Relaxed structures from a DFT study of Sc in place of Al at the 180° domain wall on (21-30) in wurtzite AlN

They can include metastable forms and reference structures, such as a clean host or a free molecule. Learned potentials proposed many of the starting structures, and made any amorphous part.

The defect with the wall at one place (Al107N108Sc), relaxed in r2SCAN+rVV10:
216
Lattice="9.8285 0 0 0 8.3758 0 -0.0001 2.9919 28.0527" pbc="T T T"
N 2.593 0.244 0.377
N 7.507 0.244 0.377
Al 4.517 0.255 0.383
Al 9.431 0.256 0.383
N 0.136 2.025 0.721
Al 2.06 2.012 0.725
N 5.049 2.025 0.723
Al 6.974 2.012 0.725
N 2.591 5.636 1.416
Al 4.519 5.639 1.425
N 7.505 5.636 1.416
Al 9.433 5.639 1.423
N 0.149 7.424 1.74
Al 2.044 7.418 1.733
N 5.064 7.424 1.742
Al 6.957 7.418 1.734
N 2.605 2.641 2.432
Al 4.502 2.639 2.428
N 7.519 2.641 2.431
Al 9.416 2.639 2.425
N 0.149 4.428 2.772
Al 2.047 4.433 2.77
N 5.062 4.428 2.777
Al 6.96 4.433 2.77
N 2.603 8.024 3.463
Al 4.503 8.025 3.469
N 7.516 8.024 3.463
Al 9.418 8.025 3.466
N 0.146 1.441 3.805
Al 2.048 1.44 3.81
N 5.06 1.442 3.81
Al 6.962 1.44 3.81
N 2.604 5.03 4.498
Al 4.505 5.03 4.503
N 7.517 5.03 4.497
Al 9.419 5.03 4.495
N 0.146 6.824 4.839
Al 2.05 6.825 4.841
N 5.06 6.824 4.844
Al 6.963 6.825 4.841
N 2.604 2.039 5.534
Al 4.506 2.039 5.536
N 7.518 2.04 5.534
Al 9.421 2.039 5.529
N 0.148 3.833 5.865
Al 2.051 3.834 5.875
N 5.061 3.833 5.88
Al 6.962 3.834 5.875
N 2.605 7.423 6.568
Al 4.507 7.423 6.571
N 7.519 7.424 6.567
Al 9.422 7.423 6.564
N 0.148 0.84 6.904
Al 2.05 0.841 6.912
N 5.062 0.842 6.916
Al 6.965 0.842 6.913
N 2.609 4.433 7.601
Al 4.509 4.432 7.608
N 7.517 4.433 7.599
Al 9.421 4.433 7.583
N 0.148 6.221 7.938
Al 2.051 6.225 7.945
Al 6.962 6.227 7.944
N 5.062 6.228 7.951
N 2.605 1.438 8.639
Al 4.506 1.441 8.641
N 7.522 1.439 8.639
Al 9.426 1.439 8.627
N 0.151 3.239 8.944
Al 2.053 3.234 8.975
N 5.063 3.233 8.99
Al 6.962 3.233 8.976
N 2.61 6.823 9.673
Al 4.505 6.823 9.682
N 7.521 6.826 9.671
Al 9.421 6.813 9.666
N 0.154 8.593 9.989
Al 2.052 8.613 10.021
N 5.064 8.618 10.023
Al 6.959 8.616 10.018
N 2.622 3.835 10.704
Al 4.513 3.841 10.724
N 7.525 3.842 10.7
Al 9.422 3.846 10.659
N 0.138 5.625 11.041
Al 2.069 5.617 11.034
N 5.049 5.625 11.043
Al 6.977 5.626 11.033
N 2.609 9.225 11.728
Al 4.53 9.245 11.738
N 7.507 9.227 11.724
Al 9.431 9.223 11.681
N 0.161 2.595 11.915
Al 2.065 2.619 12.052
N 5.082 2.643 12.094
Al 6.997 2.627 12.061
N 2.168 6.232 12.842
Al 5.144 6.247 12.847
N 7.062 6.247 12.837
Al 0.243 6.289 12.845
Al 2.695 8.004 13.195
N 4.617 8.016 13.198
Al 7.611 8.012 13.195
N 9.54 8.057 13.187
Sc 0.044 3.232 13.873
N 2.19 3.23 13.861
Al 5.173 3.245 13.899
N 7.178 3.242 13.893
Al 2.711 5.016 14.202
N 4.622 5.031 14.219
Al 7.598 5.095 14.23
N 9.475 5.211 14.252
Al 0.249 8.587 14.941
N 2.151 8.617 14.914
Al 5.158 8.612 14.91
N 7.05 8.602 14.915
Al 2.706 2.042 15.243
N 4.623 2.04 15.259
Al 7.595 2 15.314
N 9.471 1.921 15.405
N 2.157 5.624 15.945
Al 5.149 5.632 15.963
N 7.045 5.633 15.97
Al 0.253 5.652 15.978
Al 2.703 7.421 16.301
N 4.601 7.427 16.302
Al 7.618 7.419 16.313
N 9.519 7.417 16.337
Al 0.249 2.612 17.039
N 2.154 2.629 16.988
Al 5.149 2.637 17.003
N 7.044 2.636 17.015
Al 2.697 4.428 17.333
N 4.598 4.431 17.338
Al 7.613 4.429 17.339
N 9.52 4.421 17.336
Al 0.244 8.024 18.048
N 2.147 8.019 18.03
Al 5.157 8.021 18.03
N 7.06 8.024 18.034
Al 2.702 9.812 18.376
N 4.601 9.813 18.379
Al 7.616 9.815 18.391
N 9.518 9.81 18.419
Al 0.243 5.027 19.068
N 2.145 5.028 19.061
Al 5.159 5.029 19.064
N 7.062 5.029 19.066
Al 2.701 6.822 19.409
N 4.604 6.823 19.409
Al 7.616 6.823 19.413
N 9.518 6.819 19.419
Al 0.248 10.413 20.124
N 2.15 10.414 20.105
Al 5.157 10.413 20.104
N 7.058 10.414 20.111
Al 2.702 3.833 20.444
N 4.604 3.833 20.444
Al 7.616 3.832 20.448
N 9.519 3.833 20.451
Al 0.245 7.421 21.141
N 2.148 7.422 21.136
Al 5.159 7.422 21.136
N 7.062 7.423 21.138
Al 2.704 9.216 21.483
N 4.605 9.215 21.483
Al 7.617 9.216 21.486
N 9.519 9.213 21.494
Al 0.246 4.432 22.174
N 2.149 4.432 22.17
Al 5.16 4.431 22.17
N 7.062 4.432 22.172
Al 2.704 6.225 22.515
N 4.606 6.224 22.515
Al 7.617 6.225 22.517
N 9.52 6.224 22.519
Al 0.246 9.815 23.215
N 2.15 9.816 23.209
Al 5.16 9.815 23.209
N 7.063 9.816 23.211
Al 2.705 3.235 23.547
N 4.606 3.235 23.549
Al 7.619 3.235 23.548
N 9.521 3.235 23.552
Al 0.248 6.824 24.241
N 2.15 6.822 24.24
Al 5.162 6.824 24.239
N 7.064 6.822 24.241
Al 2.707 8.615 24.582
N 4.607 8.616 24.587
Al 7.62 8.615 24.583
N 9.522 8.616 24.59
Al 0.249 3.832 25.28
N 2.147 3.836 25.273
Al 5.163 3.831 25.278
N 7.061 3.836 25.273
Al 2.708 5.625 25.622
N 4.605 5.623 25.617
Al 7.622 5.625 25.623
N 9.519 5.623 25.619
Al 0.252 9.222 26.318
N 2.146 9.216 26.308
Al 5.166 9.222 26.316
N 7.06 9.216 26.309
Al 2.691 11.002 26.625
N 4.619 11.004 26.633
Al 7.605 11.002 26.625
N 9.533 11.004 26.634
N 2.16 6.239 27.327
N 7.074 6.239 27.327
Al 0.236 6.252 27.324
Al 5.15 6.252 27.324
Al 2.693 8.009 27.667
N 4.617 8.02 27.673
Al 7.607 8.009 27.666
N 9.531 8.02 27.672

The defect with the wall at one place (Al107N108Sc), relaxed in r2SCAN+rVV10:
216
Lattice="9.8285 0 0 0 8.3758 0 -0.0001 2.9919 28.0527" pbc="T T T"
N 2.593 0.244 0.377
N 7.507 0.244 0.377
Al 4.517 0.256 0.383
Al 9.431 0.256 0.383
N 0.136 2.025 0.722
Al 2.06 2.012 0.726
N 5.049 2.025 0.723
Al 6.973 2.012 0.726
N 2.591 5.637 1.415
Al 4.519 5.639 1.424
N 7.504 5.637 1.415
Al 9.432 5.639 1.422
N 0.149 7.424 1.741
Al 2.043 7.418 1.734
N 5.063 7.424 1.742
Al 6.957 7.418 1.733
N 2.605 2.641 2.432
Al 4.501 2.639 2.428
N 7.519 2.641 2.431
Al 9.416 2.64 2.425
N 0.148 4.429 2.772
Al 2.046 4.434 2.769
N 5.062 4.429 2.777
Al 6.959 4.434 2.769
N 2.602 8.024 3.463
Al 4.503 8.026 3.469
N 7.516 8.024 3.463
Al 9.417 8.026 3.466
N 0.145 1.442 3.806
Al 2.047 1.44 3.81
N 5.059 1.442 3.81
Al 6.961 1.44 3.81
N 2.603 5.031 4.497
Al 4.504 5.031 4.502
N 7.516 5.031 4.497
Al 9.418 5.031 4.494
N 0.145 6.824 4.839
Al 2.049 6.825 4.842
N 5.059 6.825 4.844
Al 6.963 6.826 4.841
N 2.603 2.04 5.534
Al 4.505 2.04 5.535
N 7.517 2.04 5.533
Al 9.42 2.039 5.529
N 0.147 3.833 5.863
Al 2.05 3.834 5.875
N 5.06 3.833 5.878
Al 6.961 3.834 5.873
N 2.603 7.424 6.569
Al 4.505 7.425 6.57
N 7.517 7.425 6.567
Al 9.42 7.424 6.564
N 0.147 0.841 6.906
Al 2.049 0.842 6.913
N 5.061 0.843 6.916
Al 6.964 0.843 6.913
N 2.608 4.434 7.598
Al 4.507 4.433 7.605
N 7.515 4.434 7.596
Al 9.419 4.434 7.58
N 0.147 6.221 7.937
Al 2.05 6.224 7.948
Al 6.961 6.227 7.944
N 5.06 6.228 7.95
N 2.603 1.441 8.64
Al 4.506 1.442 8.643
N 7.52 1.443 8.639
Al 9.425 1.44 8.631
N 0.15 3.243 8.942
Al 2.051 3.239 8.975
N 5.062 3.237 8.987
Al 6.961 3.237 8.974
N 2.603 6.819 9.677
Al 4.504 6.826 9.676
N 7.517 6.823 9.668
Al 9.42 6.815 9.66
N 0.149 8.595 9.992
Al 2.05 8.612 10.015
N 5.061 8.621 10.025
Al 6.96 8.616 10.012
N 2.618 3.842 10.703
Al 4.513 3.837 10.72
N 7.521 3.845 10.698
Al 9.42 3.841 10.657
N 0.144 5.631 11.062
Al 2.048 5.628 11.069
N 5.061 5.63 11.059
Al 6.956 5.633 11.053
N 2.619 9.212 11.744
N 7.522 9.214 11.742
Al 9.42 9.204 11.706
Al 4.509 9.227 11.76
N 0.158 2.588 11.909
Al 2.066 2.622 12.044
N 5.078 2.638 12.088
Al 6.997 2.63 12.054
N 2.599 6.239 12.78
Al 4.523 6.255 12.772
N 7.483 6.259 12.757
Al 9.411 6.305 12.765
Al 2.066 8.017 13.117
N 5.042 8.03 13.126
Al 6.962 8.025 13.114
N 0.14 8.062 13.117
Sc 0.051 3.235 13.867
N 2.191 3.223 13.856
Al 5.176 3.246 13.892
N 7.174 3.236 13.886
Al 2.698 4.996 14.229
N 4.644 5.019 14.232
Al 7.581 5.074 14.25
N 9.492 5.194 14.272
N 2.169 8.617 14.932
Al 5.137 8.62 14.94
N 7.059 8.604 14.935
Al 0.238 8.59 14.968
Al 2.71 2.034 15.24
N 4.621 2.044 15.258
Al 7.598 1.994 15.309
N 9.472 1.925 15.403
Al 0.257 5.649 15.978
N 2.158 5.623 15.95
Al 5.153 5.63 15.958
N 7.045 5.635 15.973
Al 2.706 7.421 16.298
N 4.599 7.42 16.305
Al 7.621 7.421 16.308
N 9.519 7.412 16.342
Al 0.251 2.614 17.039
N 2.156 2.629 16.987
Al 5.152 2.639 17.003
N 7.047 2.637 17.012
Al 2.701 4.426 17.338
N 4.601 4.432 17.34
Al 7.617 4.428 17.342
N 9.522 4.421 17.34
N 2.149 8.017 18.031
Al 5.161 8.019 18.033
N 7.062 8.022 18.035
Al 0.247 8.023 18.052
Al 2.704 9.811 18.375
N 4.604 9.812 18.377
Al 7.617 9.814 18.389
N 9.519 9.809 18.418
Al 0.244 5.026 19.07
N 2.147 5.027 19.064
Al 5.161 5.028 19.065
N 7.064 5.029 19.067
Al 2.703 6.821 19.41
N 4.606 6.822 19.411
Al 7.618 6.823 19.414
N 9.52 6.819 19.421
Al 0.249 10.413 20.124
N 2.152 10.413 20.104
Al 5.159 10.413 20.104
N 7.06 10.414 20.11
Al 2.704 3.832 20.445
N 4.606 3.832 20.445
Al 7.617 3.832 20.448
N 9.52 3.832 20.452
Al 0.247 7.42 21.143
N 2.15 7.421 21.137
Al 5.161 7.421 21.137
N 7.063 7.422 21.139
Al 2.705 9.215 21.483
N 4.607 9.215 21.483
Al 7.618 9.216 21.486
N 9.521 9.213 21.495
Al 0.247 4.431 22.175
N 2.15 4.431 22.171
Al 5.161 4.43 22.171
N 7.063 4.431 22.172
Al 2.705 6.224 22.516
N 4.607 6.224 22.515
Al 7.619 6.224 22.517
N 9.521 6.223 22.52
Al 0.247 9.814 23.215
N 2.151 9.816 23.209
Al 5.161 9.815 23.209
N 7.064 9.816 23.211
Al 2.706 3.234 23.547
N 4.607 3.234 23.55
Al 7.62 3.234 23.549
N 9.522 3.234 23.553
Al 0.248 6.824 24.242
N 2.151 6.822 24.241
Al 5.163 6.824 24.239
N 7.065 6.822 24.242
Al 2.708 8.614 24.582
N 4.608 8.616 24.587
Al 7.621 8.614 24.584
N 9.522 8.616 24.59
Al 0.25 3.831 25.28
N 2.148 3.836 25.273
Al 5.164 3.831 25.279
N 7.062 3.836 25.273
Al 2.709 5.625 25.623
N 4.605 5.623 25.618
Al 7.623 5.625 25.623
N 9.52 5.623 25.619
Al 0.253 9.222 26.318
N 2.147 9.216 26.308
Al 5.167 9.222 26.316
N 7.06 9.216 26.308
Al 2.692 11.001 26.625
N 4.62 11.004 26.634
Al 7.605 11.001 26.625
N 9.534 11.004 26.634
N 2.161 6.239 27.327
N 7.074 6.239 27.327
Al 0.236 6.252 27.325
Al 5.15 6.252 27.324
Al 2.693 8.009 27.667
N 4.617 8.02 27.673
Al 7.607 8.009 27.666
N 9.531 8.02 27.672

The defect with the wall at one place (Al107N108Sc), relaxed in r2SCAN+rVV10:
216
Lattice="9.8285 0 0 0 8.3758 0 -0.0001 2.9919 28.0527" pbc="T T T"
N 2.597 0.244 0.379
N 7.51 0.244 0.379
Al 4.521 0.256 0.385
Al 9.434 0.256 0.384
N 0.139 2.025 0.723
Al 2.063 2.012 0.727
N 5.053 2.026 0.724
Al 6.977 2.013 0.727
N 2.595 5.637 1.417
Al 4.522 5.639 1.425
N 7.508 5.636 1.417
Al 9.436 5.639 1.424
N 0.152 7.424 1.742
Al 2.047 7.418 1.735
N 5.067 7.424 1.744
Al 6.961 7.418 1.735
N 2.608 2.641 2.433
Al 4.505 2.64 2.429
N 7.522 2.641 2.433
Al 9.419 2.64 2.427
N 0.151 4.429 2.774
Al 2.049 4.434 2.77
N 5.065 4.429 2.778
Al 6.963 4.434 2.771
N 2.605 8.024 3.464
Al 4.506 8.026 3.47
N 7.519 8.024 3.465
Al 9.42 8.026 3.468
N 0.148 1.442 3.807
Al 2.05 1.44 3.811
N 5.062 1.442 3.811
Al 6.964 1.44 3.812
N 2.607 5.032 4.498
Al 4.507 5.031 4.503
N 7.519 5.031 4.5
Al 9.421 5.031 4.497
N 0.148 6.824 4.841
Al 2.052 6.826 4.842
N 5.063 6.825 4.845
Al 6.966 6.826 4.843
N 2.606 2.041 5.534
Al 4.509 2.04 5.536
N 7.52 2.04 5.535
Al 9.423 2.04 5.53
N 0.15 3.833 5.866
Al 2.052 3.835 5.874
N 5.063 3.833 5.879
Al 6.964 3.834 5.878
N 2.606 7.425 6.569
Al 4.509 7.424 6.571
N 7.52 7.424 6.571
Al 9.423 7.424 6.566
N 0.15 0.841 6.906
Al 2.051 0.843 6.912
N 5.063 0.843 6.916
Al 6.966 0.843 6.915
N 2.61 4.435 7.597
Al 4.511 4.433 7.604
N 7.518 4.433 7.603
Al 9.42 4.434 7.584
N 0.149 6.222 7.941
Al 2.053 6.226 7.946
N 5.063 6.228 7.952
Al 6.965 6.227 7.95
N 2.605 1.443 8.639
Al 4.508 1.442 8.642
N 7.523 1.441 8.64
Al 9.426 1.44 8.63
N 0.149 3.242 8.947
Al 2.051 3.241 8.973
N 5.066 3.236 8.984
Al 6.966 3.234 8.984
N 2.608 6.824 9.674
Al 4.511 6.826 9.679
N 7.52 6.823 9.678
Al 9.423 6.815 9.666
N 0.149 8.598 9.993
Al 2.051 8.615 10.012
N 5.065 8.622 10.021
Al 6.964 8.62 10.017
N 2.623 3.849 10.694
Al 4.519 3.844 10.707
N 7.513 3.831 10.716
Al 9.418 3.837 10.664
N 0.145 5.63 11.065
Al 2.05 5.632 11.056
N 5.068 5.634 11.064
Al 6.967 5.628 11.061
N 2.624 9.211 11.739
N 7.514 9.22 11.747
Al 9.416 9.207 11.707
Al 4.516 9.213 11.754
N 0.197 2.587 11.918
Al 2.073 2.625 12.034
N 5.045 2.641 12.104
Al 6.958 2.637 12.115
N 2.621 6.246 12.778
Al 4.511 6.242 12.793
N 7.515 6.226 12.796
Al 9.413 6.279 12.794
Al 2.061 8.028 13.107
N 5.053 8.022 13.123
Al 6.977 8.017 13.118
N 0.131 8.06 13.11
N 2.493 3.248 13.816
N 7.478 3.228 13.84
Sc 9.619 3.244 13.829
Al 4.49 3.26 13.815
N 5.022 5.031 14.167
Al 6.967 5.009 14.164
Al 2.092 5.088 14.174
N 0.182 5.21 14.2
N 2.158 8.602 14.93
Al 5.145 8.634 14.931
N 7.067 8.609 14.932
Al 0.234 8.582 14.961
Al 2.67 2.003 15.292
N 4.587 2.032 15.269
Al 7.609 1.996 15.3
N 9.515 1.923 15.409
N 2.195 5.637 15.999
Al 5.139 5.638 15.982
N 7.065 5.628 15.969
Al 0.263 5.661 16.017
Al 2.721 7.424 16.308
N 4.61 7.431 16.302
Al 7.619 7.41 16.298
N 9.514 7.412 16.34
Al 0.251 2.615 17.046
N 2.15 2.635 17.007
Al 5.159 2.637 16.986
N 7.054 2.634 17
Al 2.716 4.427 17.348
N 4.61 4.426 17.343
Al 7.62 4.429 17.328
N 9.524 4.421 17.343
N 2.152 8.024 18.035
Al 5.169 8.024 18.034
N 7.067 8.019 18.031
Al 0.248 8.027 18.052
Al 2.711 9.812 18.387
N 4.61 9.816 18.375
Al 7.618 9.812 18.384
N 9.519 9.81 18.422
Al 0.25 5.026 19.076
N 2.152 5.026 19.072
Al 5.17 5.027 19.068
N 7.071 5.026 19.063
Al 2.707 6.822 19.412
N 4.611 6.822 19.408
Al 7.622 6.821 19.41
N 9.525 6.819 19.42
Al 0.252 10.412 20.127
N 2.155 10.414 20.111
Al 5.164 10.414 20.103
N 7.064 10.413 20.108
N 4.611 3.833 20.447
Al 7.622 3.831 20.447
Al 2.709 3.833 20.451
N 9.524 3.831 20.455
Al 0.251 7.421 21.144
N 2.154 7.422 21.139
Al 5.166 7.421 21.136
N 7.068 7.421 21.137
Al 2.71 9.215 21.487
N 4.611 9.215 21.483
Al 7.622 9.215 21.485
N 9.524 9.212 21.497
Al 0.251 4.431 22.178
N 2.154 4.431 22.175
Al 5.166 4.43 22.173
N 7.068 4.431 22.172
Al 2.709 6.224 22.518
N 4.611 6.224 22.516
Al 7.623 6.224 22.517
N 9.525 6.223 22.521
Al 0.251 9.814 23.217
N 2.155 9.815 23.212
Al 5.165 9.815 23.209
N 7.068 9.815 23.21
Al 7.624 3.234 23.549
Al 2.711 3.234 23.55
N 4.612 3.234 23.551
N 9.526 3.234 23.554
Al 0.252 6.824 24.243
N 2.155 6.822 24.242
Al 5.167 6.824 24.24
N 7.069 6.822 24.242
Al 2.712 8.614 24.585
N 4.612 8.616 24.588
Al 7.625 8.614 24.584
N 9.526 8.615 24.592
Al 0.254 3.831 25.282
N 2.152 3.836 25.275
Al 5.168 3.831 25.28
N 7.066 3.836 25.274
Al 2.713 5.625 25.624
N 4.609 5.623 25.619
Al 7.627 5.625 25.624
N 9.524 5.623 25.62
Al 0.256 9.222 26.319
N 2.151 9.216 26.31
Al 5.171 9.222 26.317
N 7.064 9.216 26.309
Al 2.696 11.001 26.627
N 4.623 11.004 26.635
Al 7.609 11.001 26.627
N 9.537 11.004 26.636
N 2.164 6.239 27.328
N 7.078 6.239 27.328
Al 0.24 6.252 27.326
Al 5.154 6.252 27.325
Al 2.697 8.009 27.668
N 4.621 8.02 27.674
Al 7.61 8.009 27.668
N 9.534 8.02 27.674

The defect with the wall at one place (Al107N108Sc), relaxed in r2SCAN+rVV10:
216
Lattice="9.8285 0 0 0 8.3758 0 -0.0001 2.9919 28.0527" pbc="T T T"
N 2.597 0.244 0.379
N 7.51 0.244 0.378
Al 4.521 0.256 0.385
Al 9.434 0.256 0.385
N 0.139 2.026 0.723
Al 2.063 2.013 0.727
N 5.053 2.026 0.724
Al 6.977 2.013 0.727
N 2.594 5.637 1.417
Al 4.521 5.639 1.426
N 7.507 5.636 1.417
Al 9.435 5.64 1.425
N 0.151 7.424 1.743
Al 2.046 7.418 1.735
N 5.066 7.425 1.744
Al 6.96 7.418 1.735
N 2.606 2.641 2.433
Al 4.503 2.64 2.429
N 7.52 2.641 2.433
Al 9.417 2.64 2.427
N 0.15 4.429 2.775
Al 2.047 4.434 2.771
N 5.064 4.429 2.779
Al 6.961 4.433 2.771
N 2.603 8.024 3.465
Al 4.504 8.026 3.47
N 7.517 8.024 3.465
Al 9.418 8.026 3.468
N 0.146 1.442 3.808
Al 2.048 1.44 3.812
N 5.06 1.442 3.811
Al 6.962 1.44 3.812
N 2.603 5.031 4.499
Al 4.504 5.03 4.503
N 7.516 5.031 4.5
Al 9.418 5.031 4.498
N 0.145 6.824 4.841
Al 2.049 6.825 4.843
N 5.059 6.825 4.845
Al 6.963 6.825 4.843
N 2.603 2.04 5.535
Al 4.505 2.039 5.536
N 7.516 2.04 5.536
Al 9.419 2.039 5.531
N 0.146 3.833 5.868
Al 2.048 3.834 5.876
N 5.059 3.833 5.88
Al 6.96 3.834 5.877
N 2.602 7.424 6.569
Al 4.504 7.424 6.571
N 7.516 7.424 6.57
Al 9.419 7.424 6.566
N 0.145 0.841 6.908
Al 2.047 0.842 6.914
N 5.058 0.842 6.917
Al 6.961 0.842 6.915
N 2.604 4.433 7.6
Al 4.505 4.432 7.604
N 7.513 4.433 7.602
Al 9.416 4.433 7.586
N 0.144 6.222 7.941
Al 2.047 6.225 7.947
Al 6.959 6.226 7.948
N 5.058 6.226 7.951
N 2.599 1.442 8.642
Al 4.502 1.441 8.642
N 7.516 1.441 8.641
Al 9.42 1.439 8.631
N 0.143 3.241 8.951
Al 2.045 3.239 8.977
N 5.059 3.235 8.985
Al 6.959 3.235 8.982
N 2.602 6.822 9.673
Al 4.504 6.824 9.677
N 7.514 6.823 9.675
Al 9.416 6.816 9.665
N 0.143 8.599 9.997
Al 2.045 8.614 10.017
N 5.058 8.619 10.021
Al 6.959 8.618 10.018
N 2.61 3.846 10.7
Al 4.505 3.841 10.71
N 7.508 3.833 10.712
Al 9.415 3.836 10.67
N 0.138 5.631 11.061
Al 2.044 5.633 11.057
N 5.061 5.634 11.062
Al 6.961 5.631 11.058
N 2.611 9.204 11.745
Al 4.505 9.212 11.749
N 7.507 9.217 11.748
Al 9.413 9.21 11.709
N 0.185 2.594 11.941
Al 2.066 2.623 12.05
N 5.028 2.639 12.1
Al 6.935 2.634 12.09
N 2.61 6.245 12.778
Al 4.502 6.235 12.789
N 7.511 6.23 12.79
Al 9.414 6.269 12.789
Al 2.042 8.03 13.139
N 5.066 8.023 13.138
Al 6.96 8.024 13.143
N 0.14 8.059 13.129
N 2.535 3.233 13.835
Al 4.475 3.24 13.841
N 7.432 3.231 13.831
Sc 9.514 3.238 13.846
Al 6.943 5.026 14.15
N 5.007 5.032 14.166
Al 2.089 5.072 14.168
N 0.176 5.191 14.192
N 2.607 8.61 14.855
Al 4.524 8.634 14.853
N 7.499 8.622 14.862
Al 9.431 8.605 14.88
Al 2.087 1.995 15.245
N 5.014 2.039 15.214
Al 6.946 2.017 15.203
N 0.18 1.926 15.338
N 2.192 5.632 15.993
Al 5.141 5.639 15.98
N 7.063 5.618 15.961
Al 0.266 5.666 16.006
Al 2.712 7.402 16.331
N 4.633 7.417 16.322
Al 7.597 7.387 16.324
N 9.518 7.402 16.349
N 2.198 2.647 17.039
Al 5.142 2.645 17.027
N 7.071 2.634 17.007
Al 0.268 2.628 17.071
Al 2.728 4.43 17.349
N 4.617 4.434 17.348
Al 7.629 4.418 17.32
N 9.531 4.423 17.338
Al 0.255 8.029 18.038
N 2.156 8.028 18.035
Al 5.176 8.023 18.032
N 7.07 8.021 18.035
Al 2.724 9.815 18.39
N 4.617 9.809 18.388
Al 7.626 9.816 18.373
N 9.524 9.81 18.413
Al 0.256 5.032 19.073
N 2.158 5.033 19.073
Al 5.178 5.033 19.071
N 7.08 5.028 19.058
Al 2.713 6.825 19.416
N 4.616 6.825 19.413
Al 7.63 6.822 19.413
N 9.532 6.824 19.418
Al 0.257 10.412 20.125
N 2.16 10.414 20.114
Al 5.174 10.414 20.111
N 7.073 10.413 20.105
Al 2.714 3.834 20.449
N 4.617 3.833 20.446
Al 7.628 3.832 20.443
N 9.531 3.833 20.45
Al 0.256 7.423 21.142
N 2.159 7.425 21.141
Al 5.171 7.423 21.138
N 7.073 7.422 21.137
Al 2.715 9.217 21.489
N 4.617 9.216 21.487
Al 7.627 9.217 21.484
N 9.529 9.214 21.494
Al 0.256 4.432 22.175
N 2.159 4.433 22.174
Al 5.171 4.431 22.173
N 7.073 4.432 22.17
Al 2.713 6.226 22.519
N 4.616 6.225 22.517
Al 7.627 6.225 22.517
N 9.53 6.225 22.519
Al 0.255 9.815 23.216
N 2.158 9.817 23.213
Al 5.17 9.816 23.212
N 7.072 9.816 23.21
Al 7.628 3.235 23.548
Al 2.714 3.236 23.551
N 4.615 3.235 23.552
N 9.529 3.235 23.553
Al 0.255 6.825 24.242
N 2.158 6.823 24.243
Al 5.17 6.825 24.241
N 7.072 6.822 24.241
Al 2.714 8.615 24.586
N 4.615 8.617 24.589
Al 7.628 8.615 24.584
N 9.529 8.616 24.591
Al 0.256 3.832 25.282
N 2.154 3.837 25.275
Al 5.17 3.832 25.281
N 7.068 3.837 25.273
Al 2.715 5.626 25.625
N 4.612 5.624 25.619
Al 7.629 5.625 25.624
N 9.526 5.624 25.62
Al 0.258 9.223 26.32
N 2.152 9.217 26.311
Al 5.172 9.223 26.319
N 7.066 9.217 26.309
Al 2.697 11.002 26.627
N 4.625 11.005 26.635
Al 7.611 11.002 26.626
N 9.539 11.005 26.635
N 2.165 6.239 27.329
N 7.079 6.239 27.328
Al 0.241 6.253 27.326
Al 5.155 6.253 27.326
Al 2.698 8.009 27.669
N 4.622 8.021 27.675
Al 7.611 8.009 27.668
N 9.535 8.021 27.674
